Relaxed surfaces of ScBeSi (P63/mmc)

Miller indices refer to the conventional cell with roughly a = 3.7 Å, c = 7.5 Å. A slab's termination, or an adsorbate's site, needn't be the most stable one. Unless it was free, the lattice is the bulk crystal's, which may come from another functional.

A (10-12) slab (10 Be, 10 Sc and 10 Si atoms), relaxed in r2SCAN:
30
Lattice="3.7612 0 0 0 9.8381 0 0 0 25.477" pbc="T T F"
Si 0 5.655 7.515
Be 1.881 0.771 7.564
Sc 1.881 7.578 7.902
Sc 0 2.742 7.951
Si 0 9.738 8.119
Be 1.881 4.857 8.241
Be 0 8.316 9.839
Si 1.881 3.4 9.897
Sc 1.881 0.582 10.287
Sc 0 5.488 10.326
Be 0 2.695 10.717
Si 1.881 7.63 10.712
Si 0 1.248 12.322
Be 1.881 6.188 12.329
Sc 1.881 3.367 12.738
Sc 0 8.287 12.738
Be 1.881 0.547 13.148
Si 0 5.487 13.155
Be 0 4.04 14.76
Si 1.881 8.943 14.765
Sc 0 1.247 15.151
Sc 1.881 6.153 15.19
Si 1.881 3.335 15.58
Be 0 8.257 15.638
Be 1.881 1.878 17.236
Si 0 6.835 17.358
Sc 0 3.993 17.526
Sc 1.881 8.995 17.575
Be 1.881 5.964 17.913
Si 0 1.08 17.962

A (0001) slab (4 Be, 4 Sc and 4 Si atoms), relaxed in r2SCAN with the first 6 atoms held:
12
Lattice="3.7612 0 0 -1.8806 3.2573 0 0 0 27.8013" pbc="T T F"
Sc 0 0 11.136
Si 1.881 1.086 12.979
Be 0 2.172 12.979
Sc 0 0 14.822
Be 1.881 1.086 16.665
Si 0 2.172 16.665
Sc 0 0 7.626
Be 1.881 1.086 9.189
Si 0 2.172 9.33
Sc 0 0 18.542
Si 1.881 1.086 20.105
Be 0 2.172 20.225

A (10-11) slab (20 Be, 20 Sc and 20 Si atoms), relaxed in r2SCAN:
60
Lattice="3.7612 0 0 0 16.1195 0 0 0 29.7971" pbc="T T F"
Be 1.881 1.348 7.685
Sc 0 3.287 7.712
Be 0 10.417 8.319
Si 0 0.644 8.482
Si 1.881 9.263 8.863
Si 0 12.593 8.984
Sc 1.881 14.624 8.959
Si 1.881 4.822 9.066
Sc 0 6.986 9.124
Be 1.881 11.743 9.839
Be 0 4.312 10.145
Sc 1.881 2.082 10.333
Be 0 15.975 10.548
Be 1.881 8.054 10.767
Sc 0 10.049 10.812
Si 1.881 15.562 11.554
Si 0 7.543 11.785
Sc 0 13.397 11.799
Sc 1.881 5.45 11.946
Si 0 3.326 12.1
Si 1.881 11.362 12.227
Be 1.881 2.876 13.088
Sc 0 0.725 13.308
Be 0 10.957 13.28
Sc 1.881 8.819 13.548
Be 1.881 14.691 13.538
Be 0 6.658 13.743
Si 0 14.265 14.534
Si 1.881 6.244 14.731
Sc 0 4.11 14.899
Sc 1.881 12.17 14.899
Si 1.881 1.977 15.066
Si 0 10.076 15.263
Be 0 1.563 16.054
Sc 1.881 15.522 16.249
Be 1.881 9.649 16.26
Sc 0 7.496 16.489
Be 0 13.384 16.517
Be 1.881 5.345 16.709
Si 1.881 12.979 17.57
Si 0 4.895 17.697
Sc 1.881 2.771 17.851
Si 0 0.678 18.012
Sc 0 10.944 17.998
Si 1.881 8.778 18.243
Be 1.881 0.167 19.03
Sc 0 14.291 18.985
Be 0 8.365 19.249
Sc 1.881 6.139 19.464
Be 0 3.909 19.652
Be 1.881 12.598 19.958
Sc 0 1.235 20.673
Si 1.881 3.399 20.732
Sc 1.881 9.717 20.838
Si 0 11.747 20.813
Si 1.881 15.077 20.935
Si 0 7.577 21.315
Be 0 13.923 21.479
Sc 0 4.934 22.085
Be 1.881 6.873 22.112

A (10-13) slab (24 Be, 24 Sc and 24 Si atoms), relaxed in r2SCAN:
72
Lattice="3.7612 0 0 0 24.4817 0 0 0 26.6704" pbc="T T F"
Sc 0 2.332 7.728
Si 0 5.137 7.715
Si 1.881 17.747 8.023
Be 1.881 4.214 8.248
Sc 0 19.486 8.376
Sc 1.881 6.949 8.506
Be 0 16.687 8.454
Be 0 22.429 8.646
Be 1.881 9.969 8.738
Si 0 9.003 9.12
Si 1.881 21.427 9.095
Sc 0 11.807 9.487
Sc 1.881 24.182 9.463
Si 1.881 2.491 9.638
Si 0 14.698 9.552
Be 1.881 13.819 10.193
Be 0 1.612 10.269
Be 1.881 19.442 10.277
Sc 1.881 16.556 10.449
Sc 0 4.444 10.477
Be 0 7.279 10.534
Si 0 18.682 11.187
Si 1.881 6.44 11.265
Sc 0 21.489 11.285
Sc 1.881 9.254 11.373
Si 1.881 12.097 11.544
Si 0 24.345 11.54
Be 0 11.239 12.205
Be 1.881 23.495 12.192
Sc 0 14.081 12.337
Sc 1.881 1.843 12.405
Be 0 16.934 12.495
Be 1.881 4.69 12.562
Si 0 3.833 13.243
Si 1.881 16.072 13.192
Sc 1.881 18.9 13.28
Sc 0 6.661 13.391
Si 1.881 21.728 13.428
Si 0 9.489 13.478
Be 0 20.871 14.108
Be 1.881 8.627 14.175
Sc 1.881 11.48 14.334
Sc 0 23.718 14.266
Be 0 2.066 14.478
Be 1.881 14.322 14.466
Si 1.881 1.215 15.131
Si 0 13.464 15.127
Sc 0 16.307 15.298
Sc 1.881 4.072 15.386
Si 0 19.121 15.405
Si 1.881 6.879 15.483
Be 1.881 18.282 16.136
Sc 0 9.005 16.222
Sc 1.881 21.117 16.194
Be 0 6.119 16.394
Be 1.881 23.949 16.401
Be 0 11.742 16.477
Si 0 23.07 17.032
Si 1.881 10.863 17.118
Sc 0 1.379 17.207
Sc 1.881 13.754 17.183
Si 0 4.134 17.575
Si 1.881 16.558 17.55
Be 0 15.592 17.932
Be 1.881 3.131 18.024
Be 1.881 8.874 18.216
Sc 0 18.612 18.165
Sc 1.881 6.074 18.295
Be 0 21.347 18.422
Si 0 7.814 18.647
Sc 1.881 23.229 18.943
Si 1.881 20.424 18.955

A (11-24) slab (16 Be, 16 Sc and 16 Si atoms), relaxed in r2SCAN:
48
Lattice="6.5146 0 0 0 10.5326 0 0 0 24.1141" pbc="T T F"
Si 5.44 2.598 7.389
Si 1.075 7.864 7.389
Be 1.032 2.618 7.62
Sc 6.449 5.144 7.553
Be 5.483 7.884 7.62
Sc 0.066 10.41 7.553
Si 2.203 1.164 8.708
Be 4.383 1.171 8.682
Be 2.131 6.438 8.682
Si 4.312 6.431 8.708
Sc 3.327 3.751 8.788
Sc 3.187 9.017 8.788
Sc 6.503 2.439 10.131
Si 1.092 5.081 10.056
Be 5.422 5.124 10.092
Sc 0.011 7.705 10.131
Si 5.422 10.348 10.056
Be 1.092 10.391 10.092
Sc 3.277 1.131 11.365
Be 2.173 3.761 11.385
Si 4.347 3.765 11.405
Sc 3.238 6.397 11.365
Si 2.168 9.031 11.405
Be 4.342 9.028 11.385
Si 1.089 2.42 12.71
Be 5.43 2.423 12.729
Sc 0.019 5.054 12.749
Be 1.084 7.69 12.729
Si 5.425 7.686 12.71
Sc 6.495 10.32 12.749
Be 2.165 1.06 14.022
Sc 3.246 3.746 13.984
Be 4.35 6.327 14.022
Sc 3.268 9.012 13.984
Si 4.35 1.103 14.058
Si 2.165 6.37 14.058
Sc 0.07 2.434 15.326
Sc 6.445 7.7 15.326
Be 1.126 5.013 15.432
Si 5.46 5.02 15.406
Si 1.055 10.287 15.406
Be 5.389 10.28 15.432
Be 4.289 3.567 16.494
Be 2.225 8.833 16.494
Sc 3.192 1.041 16.561
Sc 3.323 6.307 16.561
Si 2.182 3.587 16.725
Si 4.332 8.853 16.725
